Relaxed structures: Pm-3m LaZn(100) on Pnma Ru4Si3(001)

6 cells of LaZn(100) on 4 of Ru4Si3(001), with [011] along [100]; the film is strained by +1.1% and −2.1% in the plane and +0.7% along its normal. The learned potential PET-MAD placed the film on the substrate, for up to three pairs of terminations. DFT then relaxed up to 6 Å on each side of the interface, with the rest of the substrate held and the rest of the film rigid, and the same atoms of each slab alone.

The interface (24 La, 64 Ru, 48 Si and 24 Zn atoms), relaxed in r2SCAN+rVV10:
160
Lattice="0 5.1723 0 -16.0285 0 0 0 0 43.2" pbc="T T F"
Ru -15.029 1.693 6.811
Ru -11.022 1.693 6.811
Ru -7.015 1.693 6.811
Ru -3.008 1.693 6.811
Si -15.025 4.391 6.785
Si -11.018 4.391 6.785
Si -7.01 4.391 6.785
Si -3.003 4.391 6.785
Si -13.026 0.82 7.769
Si -9.018 0.82 7.769
Si -5.011 0.82 7.769
Si -1.004 0.82 7.769
Ru -13.023 3.535 7.858
Ru -9.016 3.535 7.858
Ru -5.008 3.535 7.858
Ru -1.001 3.535 7.858
Si -15.027 2.562 9.018
Si -11.02 2.562 9.018
Si -7.013 2.562 9.018
Si -3.005 2.562 9.018
Ru -15.028 5.17 9.133
Ru -11.021 5.17 9.133
Ru -7.014 5.17 9.133
Ru -3.006 5.17 9.133
Ru -13.022 1.77 10.073
Ru -9.015 1.77 10.073
Ru -5.008 1.77 10.073
Ru -1.001 1.77 10.073
Si -13.022 4.485 10.38
Si -9.015 4.485 10.38
Si -5.008 4.485 10.38
Si -1 4.485 10.38
Ru -15.025 3.389 11.276
Ru -11.018 3.389 11.276
Ru -7.011 3.389 11.276
Ru -3.004 3.389 11.276
Ru -15.027 0.796 11.744
Ru -11.02 0.796 11.744
Ru -7.013 0.796 11.744
Ru -3.005 0.796 11.744
Si -13.023 1.945 12.535
Si -9.016 1.945 12.535
Si -5.009 1.945 12.535
Si -1.002 1.945 12.535
Ru -13.023 4.352 12.973
Ru -9.016 4.352 12.973
Ru -5.009 4.352 12.973
Ru -1.002 4.352 12.973
Ru -15.027 2.539 13.954
Ru -11.02 2.539 13.954
Ru -7.013 2.539 13.954
Ru -3.005 2.539 13.954
Si -15.027 5.148 14.01
Si -11.02 5.148 14.01
Si -7.013 5.148 14.01
Si -3.005 5.148 14.01
Si -13.023 3.367 15.204
Si -9.016 3.367 15.204
Si -5.009 3.367 15.204
Si -1.002 3.367 15.204
Ru -13.023 0.896 15.273
Ru -9.016 0.896 15.273
Ru -5.009 0.896 15.273
Ru -1.002 0.896 15.273
Ru -15.027 4.276 16.289
Ru -11.02 4.276 16.289
Ru -7.013 4.276 16.289
Ru -3.005 4.276 16.289
Si -15.027 1.805 16.358
Si -11.02 1.805 16.358
Si -7.013 1.805 16.358
Si -3.005 1.805 16.358
Si -13.001 0.02 17.547
Si -1.024 0.021 17.547
Si -8.998 5.165 17.542
Si -5.027 5.165 17.542
Ru -13.022 2.624 17.59
Ru -8.994 2.637 17.608
Ru -5.031 2.637 17.608
Ru -1.003 2.624 17.59
Ru -15.027 0.784 18.597
Ru -10.987 0.824 18.561
Ru -7.013 0.805 18.615
Ru -3.038 0.824 18.561
Si -15.027 3.307 18.806
Si -7.012 3.187 19.122
Si -10.983 3.131 19.207
Si -3.041 3.131 19.207
Ru -12.934 4.367 19.812
Ru -9.048 4.405 19.849
Ru -4.977 4.404 19.848
Ru -1.091 4.367 19.812
Ru -12.928 1.766 20.282
Ru -9.043 1.829 20.311
Ru -4.982 1.829 20.311
Ru -1.096 1.766 20.282
Si -11.02 0.479 21.023
Si -3.004 0.479 21.022
Si -15.027 0.81 21.024
Si -7.013 0.612 21.051
Ru -15.027 3.404 21.156
Ru -7.013 3.454 21.545
Ru -11.075 3.382 21.764
Ru -2.95 3.382 21.764
Ru -8.99 0.112 22.447
Ru -5.035 0.111 22.447
Si -13.185 2.548 22.507
Si -0.839 2.548 22.506
Ru -13.334 5.167 22.461
Ru -0.69 5.168 22.462
Si -8.967 2.616 22.562
Si -5.058 2.615 22.561
Zn -11.314 1.155 23.548
Zn -2.711 1.153 23.546
Zn -7.012 1.401 23.552
Zn -15.026 3.774 23.701
Zn -10.066 4.019 24.262
Zn -3.962 4.017 24.262
La -7.013 3.991 24.991
La -15.032 1.173 25.175
La -12.602 3.806 25.488
La -1.425 3.798 25.484
La -9.368 1.395 25.764
La -4.657 1.392 25.762
Zn -9.888 3.981 27.28
Zn -4.139 3.979 27.284
Zn -12.275 1.247 27.358
Zn -1.745 1.243 27.356
Zn -15.028 3.891 27.461
Zn -7.01 1.269 27.587
La -15.021 1.306 29.29
La -9.678 1.306 29.29
La -4.335 1.306 29.29
La -12.349 3.892 29.29
La -7.006 3.892 29.29
La -1.664 3.892 29.29
Zn -12.349 1.306 31.172
Zn -7.006 1.306 31.172
Zn -1.664 1.306 31.172
Zn -15.021 3.892 31.172
Zn -9.678 3.892 31.172
Zn -4.335 3.892 31.172
La -15.022 1.302 32.984
La -9.679 1.302 32.984
La -4.337 1.302 32.984
La -12.351 3.888 32.984
La -7.008 3.888 32.984
La -1.665 3.888 32.984
Zn -12.348 1.3 34.93
Zn -7.006 1.3 34.93
Zn -1.663 1.3 34.93
Zn -15.02 3.886 34.93
Zn -9.677 3.886 34.93
Zn -4.334 3.886 34.93
La -15.023 1.295 36.608
La -9.68 1.295 36.608
La -4.337 1.295 36.608
La -12.352 3.881 36.608
La -7.009 3.881 36.608
La -1.666 3.881 36.608

The strained slab of Pm-3m LaZn(100) alone (24 La and 24 Zn atoms), relaxed in r2SCAN+rVV10:
48
Lattice="0 5.1723 0 -16.0285 0 0 0 0 25.92" pbc="T T F"
Zn -12.683 1.397 6.478
Zn -7.318 1.401 6.482
Zn -1.994 1.4 6.478
Zn -14.72 3.991 6.48
Zn -9.37 3.989 6.475
Zn -4.047 3.991 6.482
La -15.139 1.403 8.265
La -9.791 1.401 8.259
La -4.45 1.403 8.27
La -12.258 3.986 8.259
La -6.92 3.989 8.273
La -1.578 3.987 8.264
Zn -12.503 1.4 10.127
Zn -7.163 1.401 10.133
Zn -1.819 1.401 10.131
Zn -14.897 3.988 10.127
Zn -9.559 3.988 10.129
Zn -4.212 3.989 10.132
La -15.04 1.401 12.038
La -9.697 1.401 12.038
La -4.354 1.401 12.038
La -12.368 3.987 12.038
La -7.025 3.987 12.038
La -1.683 3.987 12.038
Zn -12.368 1.401 13.92
Zn -7.025 1.401 13.92
Zn -1.683 1.401 13.92
Zn -15.04 3.987 13.92
Zn -9.697 3.987 13.92
Zn -4.354 3.987 13.92
La -15.041 1.397 15.731
La -9.698 1.397 15.731
La -4.355 1.397 15.731
La -12.37 3.984 15.731
La -7.027 3.984 15.731
La -1.684 3.984 15.731
Zn -12.367 1.396 17.677
Zn -7.024 1.396 17.677
Zn -1.682 1.396 17.677
Zn -15.039 3.982 17.677
Zn -9.696 3.982 17.677
Zn -4.353 3.982 17.677
La -15.042 1.39 19.356
La -9.699 1.39 19.356
La -4.356 1.39 19.356
La -12.371 3.977 19.356
La -7.028 3.977 19.356
La -1.685 3.977 19.356

The interface (24 La, 64 Ru, 48 Si and 24 Zn atoms), relaxed in r2SCAN+rVV10:
160
Lattice="0 5.1723 0 -16.0285 0 0 0 0 43.2" pbc="T T F"
Si -15.025 2.55 6.713
Si -11.018 2.55 6.713
Si -7.011 2.55 6.713
Si -3.004 2.55 6.713
Ru -15.022 5.031 6.811
Ru -11.015 5.031 6.811
Ru -7.008 5.031 6.811
Ru -3.001 5.031 6.811
Ru -13.02 1.786 7.632
Ru -9.013 1.786 7.632
Ru -5.006 1.786 7.632
Ru -0.999 1.786 7.632
Si -13.017 4.556 8.086
Si -9.01 4.556 8.086
Si -5.003 4.556 8.086
Si -0.996 4.556 8.086
Ru -15.024 3.359 8.961
Ru -11.017 3.359 8.961
Ru -7.01 3.359 8.961
Ru -3.003 3.359 8.961
Ru -15.026 0.775 9.38
Ru -11.019 0.775 9.38
Ru -7.011 0.775 9.38
Ru -3.004 0.775 9.38
Si -13.02 1.975 10.087
Si -9.013 1.975 10.087
Si -5.006 1.975 10.087
Si -0.999 1.975 10.087
Ru -13.023 4.358 10.59
Ru -9.016 4.358 10.59
Ru -5.009 4.358 10.59
Ru -1.002 4.358 10.59
Ru -15.027 2.539 11.58
Ru -11.02 2.539 11.58
Ru -7.013 2.539 11.58
Ru -3.005 2.539 11.58
Si -15.027 5.148 11.636
Si -11.02 5.148 11.636
Si -7.013 5.148 11.636
Si -3.005 5.148 11.636
Si -13.023 3.367 12.829
Si -9.016 3.367 12.829
Si -5.009 3.367 12.829
Si -1.002 3.367 12.829
Ru -13.023 0.896 12.898
Ru -9.016 0.896 12.898
Ru -5.009 0.896 12.898
Ru -1.002 0.896 12.898
Ru -15.027 4.276 13.914
Ru -11.02 4.276 13.914
Ru -7.013 4.276 13.914
Ru -3.005 4.276 13.914
Si -15.027 1.805 13.983
Si -11.02 1.805 13.983
Si -7.013 1.805 13.983
Si -3.005 1.805 13.983
Si -13.023 0.025 15.177
Si -9.016 0.025 15.177
Si -5.009 0.025 15.177
Si -1.002 0.025 15.177
Ru -13.023 2.633 15.233
Ru -9.016 2.633 15.233
Ru -5.009 2.633 15.233
Ru -1.002 2.633 15.233
Ru -15.027 0.82 16.214
Ru -11.02 0.82 16.214
Ru -7.013 0.82 16.214
Ru -3.005 0.82 16.214
Si -15.027 3.228 16.652
Si -11.02 3.228 16.652
Si -7.013 3.228 16.652
Si -3.005 3.228 16.652
Ru -13.023 4.376 17.443
Ru -9.016 4.376 17.443
Ru -5.009 4.376 17.443
Ru -1.002 4.376 17.443
Ru -13.033 1.788 17.93
Ru -9.007 1.783 17.906
Ru -5.006 1.778 17.923
Ru -0.995 1.785 17.912
Si -3.002 0.595 18.698
Si -15.035 0.705 18.802
Si -11.018 0.707 18.787
Si -6.995 0.686 18.791
Ru -6.983 3.404 19.103
Ru -15.057 3.466 19.122
Ru -11.003 3.451 19.1
Ru -3.015 3.346 19.158
Ru -13.014 0.001 20.134
Ru -8.985 0.029 20.111
Ru -4.967 0.034 20.141
Ru -1.068 0.053 20.14
Si -8.996 2.632 20.134
Si -13.023 2.68 20.146
Si -4.997 2.592 20.221
Si -1.027 2.598 20.182
Ru -15.008 1.669 21.256
Ru -11.019 1.681 21.262
Si -7.009 4.29 21.295
Ru -7.017 1.673 21.392
Si -3.003 4.282 21.376
Si -14.988 4.382 21.442
Si -11.01 4.397 21.415
Ru -3.025 1.67 21.609
Si -9.043 0.877 22.447
Ru -9.042 3.504 22.43
Si -5.088 0.797 22.483
Si -13.012 0.909 22.455
Si -0.928 0.877 22.476
Ru -12.976 3.486 22.491
Ru -5.042 3.539 22.518
Ru -0.922 3.516 22.466
Zn -14.96 2.278 23.727
Zn -7.075 4.896 23.66
Zn -10.909 2.239 23.792
Zn -2.861 4.91 23.811
Zn -4.459 2.079 24.447
Zn -12.714 4.901 24.574
La -7.575 2.272 25.025
La -15.707 4.8 25.177
La -1.732 2.29 25.308
La -9.847 4.742 25.317
La -4.986 4.668 25.924
La -12.935 2.32 26.021
Zn -4.404 2.103 27.28
Zn -9.98 2.155 27.368
Zn -12.584 4.895 27.361
Zn -2.108 4.889 27.372
Zn -15.601 2.183 27.512
Zn -7.634 4.892 27.469
La -12.772 2.229 29.304
La -7.429 2.229 29.304
La -2.086 2.229 29.304
La -15.443 4.816 29.304
La -10.1 4.816 29.304
La -4.757 4.816 29.304
Zn -15.443 2.229 31.185
Zn -10.1 2.229 31.185
Zn -4.757 2.229 31.185
Zn -12.772 4.816 31.185
Zn -7.429 4.816 31.185
Zn -2.086 4.816 31.185
La -12.773 2.226 32.997
La -7.43 2.226 32.997
La -2.087 2.226 32.997
La -15.444 4.812 32.997
La -10.102 4.812 32.997
La -4.759 4.812 32.997
Zn -15.442 2.224 34.943
Zn -10.099 2.224 34.943
Zn -4.756 2.224 34.943
Zn -12.771 4.81 34.943
Zn -7.428 4.81 34.943
Zn -2.085 4.81 34.943
La -12.774 2.219 36.622
La -7.431 2.219 36.622
La -2.088 2.219 36.622
La -15.445 4.805 36.622
La -10.103 4.805 36.622
La -4.76 4.805 36.622

The interface (24 La, 64 Ru, 48 Si and 24 Zn atoms), relaxed in r2SCAN+rVV10:
160
Lattice="0 5.1723 0 -16.0285 0 0 0 0 44.8" pbc="T T F"
Ru -15.029 1.693 7.013
Ru -11.022 1.693 7.013
Ru -7.015 1.693 7.013
Ru -3.008 1.693 7.013
Si -15.025 4.391 6.987
Si -11.018 4.391 6.987
Si -7.01 4.391 6.987
Si -3.003 4.391 6.987
Si -13.026 0.82 7.971
Si -9.018 0.82 7.971
Si -5.011 0.82 7.971
Si -1.004 0.82 7.971
Ru -13.023 3.535 8.059
Ru -9.016 3.535 8.059
Ru -5.008 3.535 8.059
Ru -1.001 3.535 8.059
Si -15.027 2.562 9.22
Si -11.02 2.562 9.22
Si -7.013 2.562 9.22
Si -3.005 2.562 9.22
Ru -15.028 5.17 9.335
Ru -11.021 5.17 9.335
Ru -7.014 5.17 9.335
Ru -3.006 5.17 9.335
Ru -13.022 1.77 10.275
Ru -9.015 1.77 10.275
Ru -5.008 1.77 10.275
Ru -1.001 1.77 10.275
Si -13.022 4.485 10.582
Si -9.015 4.485 10.582
Si -5.008 4.485 10.582
Si -1 4.485 10.582
Ru -15.025 3.389 11.478
Ru -11.018 3.389 11.478
Ru -7.011 3.389 11.478
Ru -3.004 3.389 11.478
Ru -15.027 0.796 11.946
Ru -11.02 0.796 11.946
Ru -7.013 0.796 11.946
Ru -3.005 0.796 11.946
Si -13.023 1.945 12.737
Si -9.016 1.945 12.737
Si -5.009 1.945 12.737
Si -1.002 1.945 12.737
Ru -13.023 4.352 13.175
Ru -9.016 4.352 13.175
Ru -5.009 4.352 13.175
Ru -1.002 4.352 13.175
Ru -15.027 2.539 14.156
Ru -11.02 2.539 14.156
Ru -7.013 2.539 14.156
Ru -3.005 2.539 14.156
Si -15.027 5.148 14.213
Si -11.02 5.148 14.213
Si -7.013 5.148 14.213
Si -3.005 5.148 14.213
Si -13.023 3.367 15.406
Si -9.016 3.367 15.406
Si -5.009 3.367 15.406
Si -1.002 3.367 15.406
Ru -13.023 0.896 15.475
Ru -9.016 0.896 15.475
Ru -5.009 0.896 15.475
Ru -1.002 0.896 15.475
Ru -15.027 4.276 16.491
Ru -11.02 4.276 16.491
Ru -7.013 4.276 16.491
Ru -3.005 4.276 16.491
Si -15.027 1.805 16.56
Si -11.02 1.805 16.56
Si -7.013 1.805 16.56
Si -3.005 1.805 16.56
Si -13.023 0.022 17.736
Si -9.016 0.022 17.736
Si -5.006 5.159 17.747
Si -1.004 5.159 17.747
Ru -13.021 2.627 17.797
Ru -9.018 2.627 17.797
Ru -5.008 2.623 17.806
Ru -1.002 2.623 17.806
Ru -15.037 0.793 18.79
Ru -11.02 0.817 18.809
Ru -7.002 0.793 18.79
Ru -3.005 0.79 18.768
Si -3.005 3.118 19.337
Si -11.02 3.22 19.288
Si -15.023 3.148 19.361
Si -7.016 3.148 19.361
Ru -4.99 4.335 20.034
Ru -1.02 4.335 20.034
Ru -13.052 4.4 19.997
Ru -8.988 4.4 19.997
Ru -13.023 1.81 20.48
Ru -9.016 1.81 20.48
Ru -5.084 1.756 20.511
Ru -0.926 1.756 20.512
Si -3.004 0.449 21.067
Si -15.055 0.56 21.287
Si -6.983 0.559 21.286
Si -11.02 0.688 21.328
Ru -11.02 3.528 21.705
Ru -3.005 3.093 21.825
Ru -15.008 3.426 21.835
Ru -7.031 3.425 21.835
Ru -4.662 0.029 22.674
Ru -1.347 0.028 22.675
Ru -13.081 0.149 22.661
Ru -8.956 0.149 22.661
Si -12.935 2.657 22.668
Si -9.104 2.658 22.668
Si -5.11 2.588 22.784
Si -0.9 2.588 22.785
La -11.014 0.099 24.538
La -15.895 0.007 24.589
La -6.144 0.008 24.586
La -3.007 2.659 24.935
La -13.776 2.626 25.42
La -8.259 2.626 25.42
Zn -2.974 0.08 26.904
Zn -5.516 2.611 26.855
Zn -0.5 2.61 26.852
Zn -11.019 2.655 26.95
Zn -13.534 0.04 27.007
Zn -8.469 0.039 27.016
La -5.635 0.038 28.599
La -0.337 0.038 28.603
La -11.008 0.057 28.699
La -13.733 2.619 28.871
La -8.289 2.619 28.874
La -2.998 2.63 28.865
Zn -13.681 0.04 30.639
Zn -8.338 0.04 30.639
Zn -2.995 0.04 30.639
Zn -11.009 2.626 30.639
Zn -5.667 2.626 30.639
Zn -0.324 2.626 30.639
La -11.009 0.04 32.521
La -5.667 0.04 32.521
La -0.324 0.04 32.521
La -13.681 2.626 32.521
La -8.338 2.626 32.521
La -2.995 2.626 32.521
Zn -13.672 0.041 34.398
Zn -8.329 0.041 34.398
Zn -2.986 0.041 34.398
Zn -11 2.627 34.398
Zn -5.657 2.627 34.398
Zn -0.315 2.627 34.398
La -11.006 0.032 36.272
La -5.663 0.032 36.272
La -0.32 0.032 36.272
La -13.677 2.618 36.272
La -8.335 2.618 36.272
La -2.992 2.618 36.272
Zn -13.673 0.032 37.958
Zn -8.33 0.032 37.958
Zn -2.987 0.032 37.958
Zn -11.002 2.618 37.958
Zn -5.659 2.618 37.958
Zn -0.316 2.618 37.958

The strained slab of Pm-3m LaZn(100) alone (24 La and 24 Zn atoms), relaxed in r2SCAN+rVV10:
48
Lattice="0 5.1723 0 -16.0285 0 0 0 0 25.92" pbc="T T F"
La -11.002 0.029 6.641
La -5.655 0.028 6.626
La -0.311 0.028 6.636
La -13.673 2.612 6.643
La -8.332 2.614 6.627
La -2.984 2.616 6.623
Zn -13.669 0.022 8.302
Zn -8.327 0.034 8.293
Zn -2.981 0.032 8.288
Zn -11.002 2.621 8.296
Zn -5.654 2.616 8.283
Zn -0.315 2.616 8.296
La -10.996 0.031 10.172
La -5.654 0.03 10.166
La -0.311 0.031 10.171
La -13.671 2.615 10.17
La -8.325 2.618 10.167
La -2.981 2.616 10.165
Zn -13.668 0.032 12.015
Zn -8.325 0.032 12.015
Zn -2.982 0.032 12.015
Zn -10.997 2.618 12.015
Zn -5.654 2.618 12.015
Zn -0.311 2.618 12.015
La -10.997 0.032 13.897
La -5.654 0.032 13.897
La -0.311 0.032 13.897
La -13.668 2.618 13.897
La -8.325 2.618 13.897
La -2.982 2.618 13.897
Zn -13.659 0.033 15.774
Zn -8.316 0.033 15.774
Zn -2.974 0.033 15.774
Zn -10.988 2.619 15.774
Zn -5.645 2.619 15.774
Zn -0.302 2.619 15.774
La -10.993 0.024 17.647
La -5.651 0.024 17.647
La -0.308 0.024 17.647
La -13.665 2.61 17.647
La -8.322 2.61 17.647
La -2.979 2.61 17.647
Zn -13.661 0.024 19.334
Zn -8.318 0.024 19.334
Zn -2.975 0.024 19.334
Zn -10.989 2.61 19.334
Zn -5.646 2.61 19.334
Zn -0.303 2.61 19.334
